Relaxed surfaces of GaRuO4 (P21/c)

Miller indices refer to the conventional cell with roughly a = 5.5 Å, b = 4.6 Å, c = 5.5 Å, beta = 112.5°. A slab's termination, or an adsorbate's site, needn't be the most stable one. Unless it was free, the lattice is the bulk crystal's, which may come from another functional.

A (11-1) slab with H added as an adsorbate (Ga12HO48Ru12, net moment 1 μB), relaxed in r2SCAN with the first 24 atoms held:
73
Lattice="7.0921 0 0 -2.0368 10.8709 0 0 0 23.3732" pbc="T T F"
O 0.29 8.213 5.93
O 4.877 2.754 6.004
O 6.06 5.419 6.026
O 1.521 10.832 6.026
O 2.715 8.67 7.014
Ru 0.889 9.487 6.979
O -0.913 10.368 7.002
O 6.004 0.506 7.078
O 2.387 2.236 7.073
O 0.181 3.248 7.104
Ru 5.466 4.071 7.102
O 3.666 4.937 7.087
O 1.45 5.948 7.067
O 4.932 7.675 7.08
Ga 4.206 1.416 7.31
Ru 1.929 4.097 7.294
Ga -0.375 6.78 7.289
Ru 4.45 9.531 7.273
Ga 0.645 1.381 7.397
Ga 3.195 6.802 7.4
O 0.297 8.221 8.44
O 4.834 2.738 8.526
O -0.993 5.418 8.519
O 1.499 10.815 8.459
O 4.47 9.522 9.137
O 0.632 1.398 9.232
O 1.953 4.092 9.158
O 3.163 6.843 9.234
O 5.328 0.746 10.423
O 3.038 1.831 10.422
Ga 4.824 2.702 10.424
O 0.788 6.211 10.429
O 5.586 7.288 10.404
Ga 0.258 8.137 10.44
Ru 1.506 10.846 10.43
Ru 5.058 10.853 10.433
Ga 1.275 2.706 10.455
O -0.489 3.571 10.507
O 4.315 4.659 10.486
Ru -0.992 5.432 10.469
Ru 2.553 5.421 10.453
Ga 3.804 8.138 10.451
O 2.02 8.989 10.481
O -0.269 10.066 10.459
O 0.604 1.307 11.74
O 1.932 4.015 11.668
O 4.447 9.432 11.654
O 3.137 6.753 11.75
O 3.543 0.007 12.405
O 4.802 2.686 12.393
O -0.986 5.478 12.44
O 0.2 8.059 12.435
Ga 1.902 4.036 13.515
Ga 4.418 9.491 13.494
Ru 0.619 1.326 13.571
Ga 5.484 4.034 13.628
Ru 3.155 6.762 13.611
Ga 0.841 9.498 13.578
Ru 4.207 1.408 13.724
O 5.958 0.495 13.765
O 2.383 2.17 13.824
O 0.174 3.227 13.835
O 3.652 4.909 13.821
O 2.658 8.614 13.788
O 1.43 5.932 13.878
Ru -0.378 6.803 13.908
O 4.888 7.61 13.879
O -0.956 10.303 13.878
O 4.778 2.661 14.896
O -0.997 5.475 14.902
O 0.231 8.073 14.963
O 1.563 10.79 14.957
H 2.952 0.2 15.614

A (11-1) slab with H added as an adsorbate (Ga12HO48Ru12, net moment 1 μB), relaxed in r2SCAN with the first 24 atoms held:
73
Lattice="7.0921 0 0 -2.0368 10.8709 0 0 0 23.3732" pbc="T T F"
O 0.29 8.213 5.93
O 4.877 2.754 6.004
O 6.06 5.419 6.026
O 1.521 10.832 6.026
O 2.715 8.67 7.014
Ru 0.889 9.487 6.979
O -0.913 10.368 7.002
O 6.004 0.506 7.078
O 2.387 2.236 7.073
O 0.181 3.248 7.104
Ru 5.466 4.071 7.102
O 3.666 4.937 7.087
O 1.45 5.948 7.067
O 4.932 7.675 7.08
Ga 4.206 1.416 7.31
Ru 1.929 4.097 7.294
Ga -0.375 6.78 7.289
Ru 4.45 9.531 7.273
Ga 0.645 1.381 7.397
Ga 3.195 6.802 7.4
O 0.297 8.221 8.44
O 4.834 2.738 8.526
O -0.993 5.418 8.519
O 1.499 10.815 8.459
O 4.484 9.514 9.138
O 0.647 1.386 9.231
O 1.966 4.086 9.155
O 3.178 6.842 9.234
O 5.34 0.735 10.406
O 3.048 1.821 10.427
Ga 1.285 2.699 10.449
Ru 2.561 5.418 10.449
O 0.799 6.21 10.417
O 5.601 7.289 10.42
Ru -2.024 10.846 10.434
Ru 1.523 10.844 10.406
Ga 4.837 2.705 10.453
O -0.472 3.571 10.486
O 4.327 4.662 10.487
Ru -0.978 5.426 10.463
Ga 0.27 8.133 10.453
Ga 3.821 8.131 10.455
O 2.032 8.986 10.468
O -0.256 10.062 10.469
O 0.604 1.304 11.738
O 1.935 4.011 11.656
O 3.139 6.751 11.75
O 4.446 9.434 11.664
O 4.838 2.642 12.4
O -0.95 5.45 12.43
O 1.542 10.83 12.393
O 0.241 8.031 12.452
Ga 1.931 4.006 13.5
Ga 4.445 9.461 13.51
Ru 0.668 1.286 13.568
Ga 5.517 3.982 13.573
Ru 3.183 6.726 13.61
Ga 0.873 9.449 13.64
Ru 4.183 1.252 13.714
O 6 0.459 13.827
O 2.424 2.132 13.756
O 3.68 4.884 13.797
O 2.69 8.587 13.816
O -0.916 10.266 13.845
O 0.215 3.188 13.869
O 1.458 5.9 13.889
Ru -0.35 6.768 13.91
O 4.915 7.577 13.867
O -0.97 5.424 14.881
O 1.574 10.84 14.867
O 4.787 2.713 14.971
O 0.238 8.033 14.985
H 5.432 2.422 15.624

A (11-1) slab with H added as an adsorbate (Ga12HO48Ru12, net moment 1 μB), relaxed in r2SCAN with the first 24 atoms held:
73
Lattice="7.0921 0 0 -2.0368 10.8709 0 0 0 23.3732" pbc="T T F"
O 0.29 8.213 5.93
O 4.877 2.754 6.004
O 6.06 5.419 6.026
O 1.521 10.832 6.026
O 2.715 8.67 7.014
Ru 0.889 9.487 6.979
O -0.913 10.368 7.002
O 6.004 0.506 7.078
O 2.387 2.236 7.073
O 0.181 3.248 7.104
Ru 5.466 4.071 7.102
O 3.666 4.937 7.087
O 1.45 5.948 7.067
O 4.932 7.675 7.08
Ga 4.206 1.416 7.31
Ru 1.929 4.097 7.294
Ga -0.375 6.78 7.289
Ru 4.45 9.531 7.273
Ga 0.645 1.381 7.397
Ga 3.195 6.802 7.4
O 0.297 8.221 8.44
O 4.834 2.738 8.526
O -0.993 5.418 8.519
O 1.499 10.815 8.459
O 4.495 9.516 9.135
O 0.641 1.385 9.231
O 1.96 4.089 9.154
O 3.173 6.839 9.232
O 5.342 0.73 10.417
O 3.045 1.818 10.431
Ga 1.29 2.689 10.442
Ru 2.551 5.419 10.447
O 0.787 6.21 10.435
O 5.602 7.286 10.439
Ga 0.274 8.136 10.399
Ga 3.823 8.13 10.446
Ru -2.023 10.848 10.442
Ru 1.522 10.835 10.446
Ga 4.828 2.694 10.459
O -0.471 3.567 10.47
O 4.317 4.664 10.476
Ru -0.993 5.407 10.464
O 2.04 8.977 10.462
O -0.259 10.058 10.472
O 1.927 4.004 11.648
O 0.603 1.308 11.74
O 3.131 6.752 11.749
O 4.451 9.433 11.659
O 4.843 2.675 12.387
O -0.977 5.423 12.443
O 0.283 8.106 12.429
O 1.541 10.833 12.4
Ga 1.938 4.011 13.475
Ga 4.435 9.472 13.492
Ru 0.647 1.304 13.604
Ga 5.462 3.996 13.637
Ru 3.179 6.741 13.611
Ru -0.324 6.841 13.725
Ga 0.924 9.503 13.715
O 6.004 0.469 13.814
Ru 4.208 1.334 13.794
O 2.401 2.142 13.773
O 3.639 4.89 13.823
O 1.433 5.913 13.831
O 4.937 7.577 13.779
O 2.723 8.594 13.848
O -0.919 10.327 13.826
O 0.206 3.17 13.857
O 3.618 0.01 14.911
O 4.789 2.647 14.91
O 0.226 8.077 14.928
O 6.062 5.396 14.968
H -0.419 5.103 15.651

A (11-1) slab with H added as an adsorbate (Ga12HO48Ru12, net moment 1 μB), relaxed in r2SCAN with the first 24 atoms held:
73
Lattice="7.0921 0 0 -2.0368 10.8709 0 0 0 23.3732" pbc="T T F"
O 0.29 8.213 5.93
O 4.877 2.754 6.004
O 6.06 5.419 6.026
O 1.521 10.832 6.026
O 2.715 8.67 7.014
Ru 0.889 9.487 6.979
O -0.913 10.368 7.002
O 6.004 0.506 7.078
O 2.387 2.236 7.073
O 0.181 3.248 7.104
Ru 5.466 4.071 7.102
O 3.666 4.937 7.087
O 1.45 5.948 7.067
O 4.932 7.675 7.08
Ga 4.206 1.416 7.31
Ru 1.929 4.097 7.294
Ga -0.375 6.78 7.289
Ru 4.45 9.531 7.273
Ga 0.645 1.381 7.397
Ga 3.195 6.802 7.4
O 0.297 8.221 8.44
O 4.834 2.738 8.526
O -0.993 5.418 8.519
O 1.499 10.815 8.459
O 4.483 9.519 9.132
O 0.633 1.392 9.23
O 1.95 4.091 9.156
O 3.168 6.833 9.233
O 5.335 0.737 10.424
O 3.04 1.824 10.424
Ga 1.286 2.691 10.449
Ru -0.996 5.415 10.44
O 0.784 6.206 10.442
O 5.596 7.282 10.424
Ga 3.81 8.131 10.439
Ru 1.512 10.839 10.436
Ru -2.031 10.851 10.436
Ga 4.823 2.695 10.472
O -0.478 3.572 10.476
O 4.313 4.663 10.469
Ru 2.549 5.416 10.452
Ga 0.27 8.144 10.46
O 2.037 8.982 10.458
O -0.267 10.065 10.453
O 4.453 9.428 11.645
O 0.603 1.301 11.738
O 1.926 4.004 11.661
O 3.146 6.744 11.75
O 4.812 2.68 12.411
O 6.077 5.406 12.423
O 0.248 8.088 12.449
O 1.508 10.836 12.384
Ga 1.908 4.004 13.497
Ga 4.412 9.462 13.472
Ru 0.62 1.292 13.604
Ru 3.149 6.728 13.613
Ga 0.889 9.463 13.649
Ga 5.425 3.959 13.714
Ru -0.418 6.686 13.724
O 5.971 0.462 13.789
Ru 4.172 1.313 13.796
O 2.369 2.135 13.793
O 0.171 3.153 13.832
O 1.403 5.905 13.795
O 4.908 7.57 13.814
O 2.708 8.591 13.821
O 3.617 4.887 13.862
O -0.954 10.312 13.856
O 4.752 2.598 14.947
O -0.984 5.407 14.888
O 1.543 10.833 14.88
O 0.281 8.08 15.001
H -0.313 8.344 15.712
